Relaxed structures: P213 CoSi(100) on P63/mmc Ru(0001)

5 cells of CoSi(100) on 15 of Ru(0001), with [02-1] along [7-5-20]; the film is strained by +1.4% and −2.5% in the plane and +0.6% along its normal. The learned potential PET-MAD placed the film on the substrate, for up to three pairs of terminations. DFT then relaxed up to 6 Å on each side of the interface, with the rest of the substrate held and the rest of the film rigid, and the same atoms of each slab alone.

The interface (60 Co, 90 Ru and 60 Si atoms), relaxed in r2SCAN+rVV10:
210
Lattice="-2.6992 9.3502 0 -9.4471 -2.3375 0 0 0 38.4" pbc="T T F"
Ru -9.446 -0.78 7.07
Ru -6.747 -0.78 7.07
Ru -4.048 -0.78 7.07
Ru -8.097 1.557 7.07
Ru -5.397 1.557 7.07
Ru -2.698 1.557 7.07
Ru -9.446 3.895 7.07
Ru -6.747 3.895 7.07
Ru -4.048 3.895 7.07
Ru -1.349 3.895 7.07
Ru -10.796 6.232 7.07
Ru -8.097 6.232 7.07
Ru -5.397 6.232 7.07
Ru -2.698 6.232 7.07
Ru -4.048 8.57 7.07
Ru -8.097 -1.558 9.122
Ru -9.447 0.78 9.122
Ru -6.748 0.78 9.122
Ru -4.049 0.779 9.122
Ru -1.349 0.78 9.122
Ru -10.796 3.117 9.122
Ru -8.097 3.117 9.122
Ru -5.398 3.117 9.122
Ru -2.699 3.117 9.122
Ru -9.447 5.455 9.122
Ru -6.748 5.455 9.122
Ru -4.049 5.455 9.122
Ru -8.097 7.792 9.122
Ru -5.398 7.792 9.122
Ru -2.699 7.792 9.122
Ru -9.448 -0.78 11.274
Ru -6.749 -0.78 11.274
Ru -4.049 -0.78 11.274
Ru -8.098 1.557 11.274
Ru -5.399 1.557 11.274
Ru -2.7 1.557 11.274
Ru -9.448 3.895 11.274
Ru -6.749 3.895 11.274
Ru -4.049 3.895 11.274
Ru -1.35 3.895 11.274
Ru -10.797 6.232 11.274
Ru -8.098 6.232 11.274
Ru -5.399 6.232 11.274
Ru -2.7 6.232 11.274
Ru -4.049 8.57 11.274
Ru -8.077 -1.549 13.416
Ru -9.437 0.781 13.413
Ru -6.73 0.765 13.419
Ru -4.036 0.781 13.428
Ru -1.35 0.759 13.41
Ru -10.799 3.12 13.405
Ru -8.088 3.113 13.389
Ru -5.398 3.108 13.417
Ru -2.693 3.104 13.4
Ru -9.433 5.469 13.411
Ru -6.753 5.465 13.425
Ru -4.035 5.464 13.407
Ru -8.093 7.787 13.435
Ru -5.386 7.797 13.432
Ru -2.705 7.79 13.424
Ru -9.47 -0.776 15.506
Ru -8.067 1.551 15.503
Ru -2.672 1.575 15.531
Ru -9.454 3.901 15.48
Ru -6.773 3.929 15.522
Ru -4.036 3.892 15.473
Ru -1.372 3.903 15.506
Ru -10.805 6.238 15.5
Ru -5.405 6.213 15.511
Ru -6.708 -0.764 15.589
Ru -4.068 -0.774 15.564
Ru -5.407 1.576 15.555
Ru -8.083 6.253 15.605
Ru -2.685 6.253 15.58
Ru -4.026 8.569 15.606
Ru -8.11 -1.521 17.51
Ru -9.425 0.778 17.522
Ru -8.14 3.094 17.508
Ru -4.031 0.827 17.561
Ru -10.708 3.073 17.618
Ru -2.73 3.109 17.608
Ru -5.396 3.214 17.565
Ru -9.501 5.436 17.604
Ru -4.016 5.435 17.577
Ru -5.418 7.769 17.577
Ru -1.343 0.797 17.721
Ru -6.75 0.796 17.751
Ru -6.711 5.453 17.761
Ru -2.698 7.8 17.775
Ru -8.121 7.828 17.854
Si -8.621 -0.266 19.569
Co -1.314 3.25 19.631
Si -8.302 5.82 19.619
Co -10.485 6.802 19.633
Co -4.633 0.27 19.736
Si -5.411 2.382 19.684
Co -7.435 3.618 19.651
Si -2.301 5.425 19.655
Co -4.336 6.516 19.676
Si -5.12 8.727 19.666
Si -2.918 1.759 20.114
Si -9.074 2.216 20.274
Si -5.832 5.007 20.309
Si -6.17 -1.129 20.356
Co -3.794 3.939 20.423
Co -9.963 4.413 20.433
Si -2.633 7.835 20.394
Co -0.814 0.749 20.478
Co -7.049 1.131 20.532
Co -6.724 7.226 20.483
Co -7.991 -0.949 21.745
Co -1.513 4.711 21.745
Si -3.916 -0.298 21.839
Si -10.156 0.216 21.786
Co -4.717 1.852 21.78
Si -6.879 2.972 21.828
Co -7.697 5.131 21.757
Si -3.683 5.793 21.81
Si -9.857 6.227 21.813
Co -4.476 7.986 21.783
Si -0.216 0.026 22.626
Si -6.422 0.451 22.636
Si -3.171 3.277 22.591
Si -9.383 3.735 22.606
Si -6.143 6.543 22.617
Co -2.304 1.048 22.696
Co -8.517 1.495 22.68
Co -5.26 4.308 22.677
Co -11.479 4.778 22.674
Co -8.24 7.561 22.676
Co -1.309 3.141 23.948
Co -10.485 6.868 23.949
Si -8.598 -0.324 24.009
Co -4.549 0.32 23.962
Si -5.35 2.481 24.009
Co -7.515 3.596 23.953
Si -2.12 5.289 24.004
Si -8.321 5.749 24.011
Co -4.278 6.404 23.958
Si -5.085 8.564 24.015
Si -6.1 -1.085 24.833
Si -2.861 1.72 24.833
Si -9.069 2.188 24.833
Si -5.83 4.993 24.833
Si -2.591 7.798 24.833
Co -0.767 0.678 24.873
Co -6.975 1.146 24.873
Co -3.736 3.951 24.873
Co -9.945 4.419 24.873
Co -6.706 7.224 24.873
Co -7.976 -0.937 26.156
Si -3.929 -0.289 26.203
Si -10.137 0.179 26.203
Co -4.737 1.868 26.156
Si -6.898 2.984 26.203
Co -1.498 4.673 26.156
Co -7.706 5.141 26.156
Si -3.659 5.789 26.203
Si -9.867 6.256 26.203
Co -4.467 7.946 26.156
Si -0.219 0.007 27.027
Si -6.427 0.474 27.027
Si -3.188 3.279 27.027
Si -9.396 3.747 27.027
Si -6.157 6.552 27.027
Co -2.309 1.044 27.061
Co -8.517 1.511 27.061
Co -5.278 4.316 27.061
Co -11.486 4.784 27.061
Co -8.247 7.589 27.061
Co -4.562 0.32 28.317
Co -1.323 3.125 28.317
Co -7.531 3.593 28.317
Co -4.292 6.398 28.317
Co -10.5 6.865 28.317
Si -8.602 -0.316 28.395
Si -5.363 2.489 28.395
Si -2.124 5.294 28.395
Si -8.332 5.761 28.395
Si -5.093 8.566 28.395
Si -6.1 -1.091 29.229
Co -0.764 0.678 29.206
Co -6.972 1.146 29.206
Si -2.861 1.714 29.229
Si -9.069 2.181 29.229
Co -3.733 3.951 29.206
Co -9.941 4.418 29.206
Si -5.83 4.986 29.229
Co -6.702 7.223 29.206
Si -2.591 7.791 29.229
Co -8 -0.961 30.483
Co -4.761 1.844 30.483
Co -1.522 4.649 30.483
Co -7.73 5.117 30.483
Co -4.491 7.922 30.483
Si -3.931 -0.31 30.7
Si -10.139 0.157 30.7
Si -6.9 2.962 30.7
Si -3.661 5.767 30.7
Si -9.87 6.235 30.7
Co -2.281 1.06 31.318
Co -8.489 1.528 31.318
Co -5.25 4.333 31.318
Co -11.458 4.801 31.318
Co -8.219 7.606 31.318
Si -6.409 0.417 31.383
Si -3.17 3.222 31.383
Si -9.378 3.689 31.383
Si -6.139 6.494 31.383
Si -2.9 9.299 31.383

The strained slab of P213 CoSi(100) alone (60 Co and 60 Si atoms), relaxed in r2SCAN+rVV10:
120
Lattice="-2.6992 9.3502 0 -9.4471 -2.3375 0 0 0 25.6" pbc="T T F"
Si -8.67 -0.22 6.926
Si -5.431 2.585 6.926
Si -2.192 5.39 6.926
Si -8.4 5.858 6.926
Si -5.161 8.663 6.926
Co -4.522 0.429 6.969
Co -1.283 3.235 6.969
Co -7.492 3.702 6.969
Co -4.253 6.507 6.969
Co -10.461 6.975 6.969
Si -6.084 -1.029 7.625
Si -2.845 1.776 7.625
Si -9.053 2.244 7.625
Si -5.814 5.048 7.625
Si -2.575 7.854 7.625
Co -0.782 0.7 7.781
Co -6.99 1.168 7.781
Co -3.751 3.973 7.781
Co -9.959 4.44 7.781
Co -6.72 7.245 7.781
Co -7.974 -0.874 9.062
Si -3.913 -0.238 9.079
Si -10.122 0.229 9.079
Co -4.735 1.931 9.062
Si -6.883 3.034 9.079
Co -1.496 4.736 9.062
Co -7.704 5.203 9.062
Si -3.643 5.839 9.079
Si -9.852 6.307 9.079
Co -4.465 8.008 9.062
Si -0.187 0.041 9.91
Si -6.395 0.509 9.91
Si -3.156 3.314 9.91
Si -9.364 3.782 9.91
Si -6.125 6.587 9.91
Co -2.283 1.077 9.953
Co -8.491 1.545 9.953
Co -5.252 4.35 9.953
Co -11.46 4.817 9.953
Co -8.221 7.622 9.953
Co -4.522 0.358 11.241
Co -1.283 3.163 11.241
Co -7.491 3.63 11.24
Co -4.252 6.435 11.241
Co -10.46 6.903 11.241
Si -8.577 -0.287 11.292
Si -5.338 2.518 11.292
Si -2.099 5.323 11.292
Si -8.307 5.79 11.292
Si -5.068 8.595 11.292
Si -6.082 -1.049 12.117
Si -2.843 1.756 12.117
Si -9.051 2.223 12.117
Si -5.812 5.028 12.117
Si -2.573 7.833 12.117
Co -0.749 0.714 12.156
Co -6.957 1.181 12.156
Co -3.718 3.986 12.156
Co -9.926 4.454 12.156
Co -6.687 7.259 12.156
Co -7.958 -0.902 13.439
Co -4.719 1.903 13.439
Co -1.48 4.708 13.439
Co -7.688 5.176 13.439
Co -4.449 7.981 13.439
Si -3.911 -0.254 13.486
Si -10.119 0.214 13.486
Si -6.88 3.019 13.486
Si -3.641 5.824 13.486
Si -9.849 6.292 13.486
Si -0.201 0.042 14.31
Si -6.409 0.509 14.31
Co -2.291 1.079 14.345
Co -8.499 1.547 14.345
Si -3.17 3.314 14.31
Si -9.378 3.782 14.31
Co -5.26 4.352 14.345
Co -11.468 4.819 14.345
Si -6.139 6.587 14.31
Co -8.229 7.624 14.345
Co -4.543 0.356 15.6
Co -1.304 3.161 15.6
Co -7.513 3.628 15.6
Co -4.274 6.433 15.6
Co -10.482 6.901 15.6
Si -8.584 -0.281 15.678
Si -5.345 2.524 15.678
Si -2.106 5.329 15.678
Si -8.314 5.796 15.678
Si -5.075 8.601 15.678
Si -6.082 -1.056 16.513
Co -0.746 0.714 16.489
Co -6.954 1.181 16.489
Si -2.843 1.749 16.513
Si -9.051 2.217 16.513
Co -3.715 3.986 16.489
Co -9.923 4.454 16.489
Si -5.812 5.021 16.513
Co -6.684 7.259 16.489
Si -2.573 7.827 16.513
Co -7.982 -0.926 17.766
Co -4.743 1.879 17.766
Co -1.504 4.684 17.766
Co -7.712 5.152 17.766
Co -4.473 7.957 17.766
Si -3.913 -0.275 17.983
Si -10.121 0.192 17.983
Si -6.882 2.997 17.983
Si -3.643 5.802 17.983
Si -9.851 6.27 17.983
Co -2.263 1.096 18.601
Co -8.471 1.563 18.601
Co -5.232 4.368 18.601
Co -11.44 4.836 18.601
Co -8.201 7.641 18.601
Si -0.183 -0.016 18.666
Si -6.391 0.452 18.666
Si -3.152 3.257 18.666
Si -9.36 3.725 18.666
Si -6.121 6.529 18.666
